Relaxed surfaces of ZrSc7Ca4O16 (Pmc21)

Miller indices refer to the conventional cell with roughly a = 6.3 Å, b = 11.1 Å, c = 9.5 Å. A slab's termination, or an adsorbate's site, needn't be the most stable one. Unless it was free, the lattice is the bulk crystal's, which may come from another functional.

A (010) slab (8 Ca, 32 O, 14 Sc and 2 Zr atoms), relaxed in r2SCAN:
56
Lattice="6.2803 0 0 0 9.4636 0 0 0 25.4775" pbc="T T F"
O 1.56 4.688 7.74
O 4.721 4.688 7.74
O 0 7.515 8.345
Ca 1.577 2.508 8.429
Ca 4.703 2.508 8.429
O 3.14 7.507 8.416
Zr 0 5.478 8.684
Sc 3.14 5.463 8.731
Sc 1.584 8.728 8.751
Sc 4.697 8.728 8.751
O 0 0.815 8.979
O 3.14 0.807 8.971
O 0 3.549 9.801
O 3.14 3.532 9.82
O 1.545 5.878 10.285
O 4.735 5.878 10.285
O 1.572 8.774 10.757
O 4.708 8.774 10.757
Sc 0 0.729 11.174
Sc 3.14 0.747 11.183
Sc 1.576 4.012 11.239
Sc 4.705 4.012 11.239
Ca 0 7.088 11.641
Ca 3.14 7.082 11.581
O 1.566 1.991 11.898
O 4.715 1.991 11.898
O 3.14 4.548 12.448
O 0 4.517 12.458
O 0 9.249 13.019
O 3.14 9.28 13.029
O 1.566 6.723 13.58
O 4.715 6.723 13.58
Ca 0 2.356 13.837
Ca 3.14 2.351 13.897
Sc 1.576 8.744 14.238
Sc 4.705 8.744 14.238
Sc 0 5.46 14.303
Sc 3.14 5.478 14.294
O 1.572 4.042 14.721
O 4.708 4.042 14.721
O 1.545 1.146 15.192
O 4.735 1.146 15.192
O 0 8.281 15.677
O 3.14 8.264 15.658
O 0 5.547 16.499
O 3.14 5.539 16.506
Sc 3.14 0.732 16.746
Sc 1.584 3.996 16.727
Sc 4.697 3.996 16.727
Zr 0 0.746 16.794
Ca 1.577 7.24 17.049
Ca 4.703 7.24 17.049
O 0 2.783 17.132
O 3.14 2.776 17.062
O 1.56 9.42 17.737
O 4.721 9.42 17.737

A (001) slab (16 Ca, 64 O, 28 Sc and 4 Zr atoms), relaxed in r2SCAN with the first 64 atoms held:
112
Lattice="6.2803 0 0 0 11.1609 0 0 0 33.8592" pbc="T T F"
O 1.568 6.463 11.815
O 4.712 6.463 11.815
Ca 3.14 4.501 12.147
Ca 0 4.541 12.154
Ca 1.586 10.073 12.242
Ca 4.694 10.073 12.242
O 0 0.85 12.587
O 3.14 0.863 12.591
O 3.14 8.637 13.418
O 0 8.656 13.428
O 1.574 3.643 13.802
O 4.707 3.643 13.802
Sc 1.582 7.158 13.798
Sc 4.698 7.158 13.798
Sc 1.583 1.568 13.903
Sc 4.697 1.568 13.903
O 0 5.966 14.37
O 3.14 5.964 14.384
O 1.563 10.809 14.776
O 4.717 10.809 14.776
Sc 0 4.038 15.221
Sc 3.14 4.043 15.236
O 0 1.955 15.339
O 3.14 1.954 15.335
Sc 3.14 9.544 15.341
Zr 0 9.551 15.353
O 1.56 8.099 15.752
O 4.72 8.099 15.752
O 1.568 4.698 16.547
O 4.712 4.698 16.547
Ca 0 6.62 16.886
Ca 3.14 6.66 16.879
Ca 1.586 1.088 16.974
Ca 4.694 1.088 16.974
O 0 10.311 17.318
O 3.14 10.298 17.323
O 3.14 2.524 18.15
O 0 2.505 18.16
Sc 1.582 4.003 18.53
Sc 4.698 4.003 18.53
O 1.574 7.517 18.534
O 4.707 7.517 18.534
Sc 1.583 9.593 18.635
Sc 4.697 9.593 18.635
O 0 5.195 19.101
O 3.14 5.197 19.115
O 1.563 0.352 19.508
O 4.717 0.352 19.508
Sc 0 7.123 19.953
Sc 3.14 7.118 19.968
Zr 0 1.61 20.085
Sc 3.14 1.617 20.073
O 0 9.206 20.071
O 3.14 9.207 20.067
O 1.56 3.062 20.484
O 4.72 3.062 20.484
O 1.568 6.463 21.279
O 4.712 6.463 21.279
Ca 0 4.541 21.617
Ca 3.14 4.501 21.611
Ca 1.586 10.073 21.705
Ca 4.694 10.073 21.705
O 0 0.85 22.05
O 3.14 0.863 22.055
Ca 1.583 0.948 7.634
Ca 4.698 0.948 7.634
O 0 10.506 8.035
O 3.14 10.487 8.02
O 0 2.458 8.677
O 3.14 2.487 8.665
Sc 1.573 9.568 9.142
Sc 4.707 9.568 9.142
Sc 1.581 3.97 9.154
Sc 4.7 3.97 9.154
O 1.572 7.58 9.153
O 4.708 7.58 9.153
O 0 5.055 9.709
O 3.14 5.057 9.731
O 1.578 0.385 10.146
O 4.702 0.385 10.146
Sc 0 7.124 10.338
Sc 3.14 7.129 10.354
Zr 0 1.532 10.609
Sc 3.14 1.574 10.622
O 0 9.247 10.632
O 3.14 9.243 10.626
O 1.553 3.027 11.009
O 4.727 3.027 11.009
O 0 8.652 22.928
O 3.14 8.652 22.862
O 1.567 3.664 23.23
O 4.713 3.664 23.23
Sc 1.572 7.115 23.242
Sc 4.708 7.115 23.242
Sc 1.587 1.583 23.535
Sc 4.694 1.583 23.535
O 0 5.986 23.743
O 3.14 5.977 23.728
O 1.569 10.671 24.215
O 4.711 10.671 24.215
O 0 2.007 24.702
O 3.14 2.026 24.714
Sc 0 4.019 24.709
Sc 3.14 4.035 24.711
Sc 3.14 9.477 24.695
Zr 0 9.586 24.793
O 1.596 8.071 25.205
O 4.685 8.071 25.205
O 1.572 4.914 25.849
O 4.708 4.914 25.849
Ca 0 6.529 26.187
Ca 3.14 6.535 26.194

A (011) slab (16 Ca, 64 O, 28 Sc and 4 Zr atoms), relaxed in r2SCAN with the first 44 atoms held:
112
Lattice="6.2803 0 0 0 14.633 0 0 0 29.4416" pbc="T T F"
Sc 1.583 6.884 12.111
Sc 4.697 6.884 12.111
O 1.574 13.854 12.273
O 4.707 13.854 12.273
Ca 0 3.485 12.7
Ca 3.14 3.512 12.668
Sc 0 0.44 13.099
Sc 3.14 0.453 13.108
O 3.14 10.95 13.147
O 0 10.937 13.152
O 1.574 5.236 13.376
O 4.707 5.236 13.376
O 0 7.518 13.456
O 3.14 7.516 13.453
O 1.568 1.801 13.684
O 4.712 1.801 13.684
Sc 1.583 12.336 13.692
Sc 4.697 12.336 13.692
Ca 1.586 9.236 14.143
Ca 4.694 9.236 14.143
O 0 13.56 14.537
O 3.14 13.557 14.534
Sc 0 5.853 14.714
Sc 3.14 5.858 14.728
O 0 3.832 15.311
O 3.14 3.842 15.32
Sc 1.582 2.552 15.646
Sc 4.698 2.552 15.646
O 1.563 11.437 15.599
O 4.717 11.437 15.599
O 0 8.923 15.964
O 3.14 8.901 15.968
O 1.568 6.207 16.152
O 4.712 6.207 16.152
O 0 1.171 16.333
O 3.14 1.179 16.312
Ca 1.586 13.956 16.344
Ca 4.694 13.956 16.344
Sc 3.14 10.837 16.848
Zr 0 10.85 16.853
Sc 1.582 8.019 17.214
Sc 4.698 8.019 17.214
Ca 3.14 4.925 17.674
Ca 0 4.96 17.653
Sc 3.14 14.364 7.866
O 3.14 12.345 8.013
O 0 12.175 8.117
Sc 1.566 11.095 8.444
Sc 4.714 11.095 8.444
O 1.565 5.649 8.575
O 4.716 5.649 8.575
O 0 2.812 8.895
O 3.14 2.754 8.871
O 1.745 0.027 9.121
O 4.535 0.027 9.121
O 0 9.565 9.102
O 3.14 9.596 9.058
Ca 1.585 7.776 9.23
Ca 4.696 7.776 9.23
Zr 0 4.736 9.456
Sc 3.14 4.715 9.474
Sc 1.587 1.985 9.97
Sc 4.693 1.985 9.97
Ca 0 13.638 10.13
O 1.576 11.553 10.479
O 4.704 11.553 10.479
Ca 3.14 13.464 10.613
O 0 6.67 10.717
O 3.14 6.689 10.719
O 1.557 3.97 10.872
O 4.723 3.97 10.872
Sc 3.14 10.203 11.136
O 0 1.356 11.242
Zr 0 10.252 11.154
O 3.14 1.448 11.321
O 1.555 8.963 11.57
O 4.726 8.963 11.57
O 1.566 3.063 17.756
O 4.715 3.063 17.756
O 0 12.684 17.862
O 3.14 12.673 17.872
O 1.559 10.046 18.072
O 4.722 10.046 18.072
O 3.14 7.385 18.31
Zr 0 1.728 18.389
Sc 3.14 1.71 18.38
O 0 7.462 18.351
O 1.545 0.395 18.721
O 4.735 0.395 18.721
O 1.557 5.327 19.415
O 4.723 5.327 19.415
Sc 1.638 12.942 19.361
Sc 4.642 12.942 19.361
Ca 0 9.529 19.858
Ca 3.14 9.743 20.208
Sc 0 6.641 20.345
Sc 3.14 6.68 20.304
O 0 2.381 20.417
O 3.14 2.39 20.467
O 3.14 13.763 20.545
O 0 13.672 20.64
O 1.577 7.962 20.681
O 4.703 7.962 20.681
O 1.415 11.296 20.679
O 4.865 11.296 20.679
Sc 1.582 4.005 20.89
Sc 4.698 4.005 20.89
Ca 1.594 0.688 21.201
Ca 4.687 0.688 21.201
O 0 4.983 21.602
O 3.14 5.012 21.587
Sc 0 12.078 21.772
